Relaxed surfaces of Y3AlB (Pm-3m)

Miller indices refer to the conventional cell with roughly a = 5.0 Å. A slab's termination, or an adsorbate's site, needn't be the most stable one. Unless it was free, the lattice is the bulk crystal's, which may come from another functional.

A (100) slab (3 Al, 3 B and 9 Y atoms), relaxed in r2SCAN with the first 5 atoms held:
15
Lattice="5.0163 0 0 0 5.0163 0 0 0 27.8407" pbc="T T F"
Al 0 0 12.666
Y 2.508 2.508 12.666
Y 2.508 0 15.174
Y 0 2.508 15.174
B 2.508 2.508 15.174
Y 2.508 2.508 7.722
Al 0 0 8.188
B 2.508 2.508 10.082
Y 2.508 0 10.189
Y 0 2.508 10.189
Y 2.508 2.508 17.684
Al 0 0 17.808
Y 2.508 0 20.025
Y 0 2.508 20.025
B 2.508 2.508 20.171

A (110) slab (4 Al, 4 B and 12 Y atoms), relaxed in r2SCAN with the first 8 atoms held:
20
Lattice="5.0163 0 0 0 7.0941 0 0 0 29.4882" pbc="T T F"
Al 0 0 12.971
Y 0 3.547 12.971
B 2.508 3.547 12.971
Y 2.508 1.774 14.744
Y 2.508 5.321 14.744
Y 0 0 16.518
B 2.508 0 16.518
Al 0 3.547 16.518
Y 2.508 2.433 8.205
B 2.508 0.215 9.306
Y 0 7.087 9.309
Al 0 3.256 9.789
Y 2.508 5.16 10.959
Y 2.508 1.535 11.376
Y 2.508 5.082 18.112
Y 2.508 1.613 18.529
Al 0 6.803 19.7
Y 0 3.54 20.179
B 2.508 3.762 20.182
Y 2.508 5.98 21.283

A (210) slab (6 Al, 6 B and 18 Y atoms), relaxed in r2SCAN with the first 10 atoms held:
30
Lattice="5.0163 0 0 0 11.2167 0 0 0 27.6384" pbc="T T F"
Y 2.508 3.365 12.137
Al 0 8.973 12.137
Y 0 1.122 13.258
B 2.508 1.122 13.258
Y 2.508 6.73 13.258
Al 0 4.487 14.38
Y 2.508 10.095 14.38
Y 2.508 2.243 15.502
Y 0 7.852 15.502
B 2.508 7.852 15.502
Y 2.508 1.359 8.032
Al 0 6.777 8.394
B 2.508 10.362 8.72
Y 2.508 4.61 8.794
Y 0 10.124 8.785
Al 0 2.249 9.917
Y 2.508 7.932 9.868
B 2.508 5.624 10.944
Y 2.508 11.157 11.056
Y 0 5.526 11.154
Y 2.508 5.521 16.425
Al 0 11.193 16.712
Y 0 3.513 17.715
Y 2.508 8.774 17.826
B 2.508 3.461 18.069
Al 0 6.646 18.459
Y 2.508 0.983 18.707
Y 2.508 5.291 19.715
B 2.508 10.125 19.942
Y 0 9.689 19.961

A (310) slab (7 Al, 7 B and 21 Y atoms), relaxed in r2SCAN with the first 15 atoms held:
35
Lattice="5.0163 0 0 0 15.8628 0 0 0 25.6108" pbc="T T F"
Y 2.508 7.138 10.823
Y 2.508 15.07 10.823
Y 0 4.759 11.616
B 2.508 4.759 11.616
Al 0 12.69 11.616
Y 2.508 2.379 12.409
Y 2.508 10.311 12.409
Y 0 0 13.202
B 2.508 0 13.202
Al 0 7.931 13.202
Y 2.508 5.552 13.995
Y 2.508 13.483 13.995
Al 0 3.173 14.788
Y 0 11.104 14.788
B 2.508 11.104 14.788
Y 2.508 8.208 7.797
Y 2.508 0.955 8.005
B 2.508 14.469 8.408
Y 0 14.456 8.542
Al 0 6.515 8.923
Y 2.508 4.15 9.275
Y 2.508 12.018 9.388
B 2.508 9.569 9.754
Al 0 1.6 10.007
Y 0 9.475 10.125
Y 2.508 0.436 15.706
Y 2.508 8.713 15.654
Al 0 14.144 15.985
Y 0 6.423 16.297
B 2.508 6.218 16.365
Y 2.508 3.774 16.898
Y 2.508 12.075 17.066
Al 0 9.77 17.369
Y 0 1.24 17.846
B 2.508 1.616 17.903
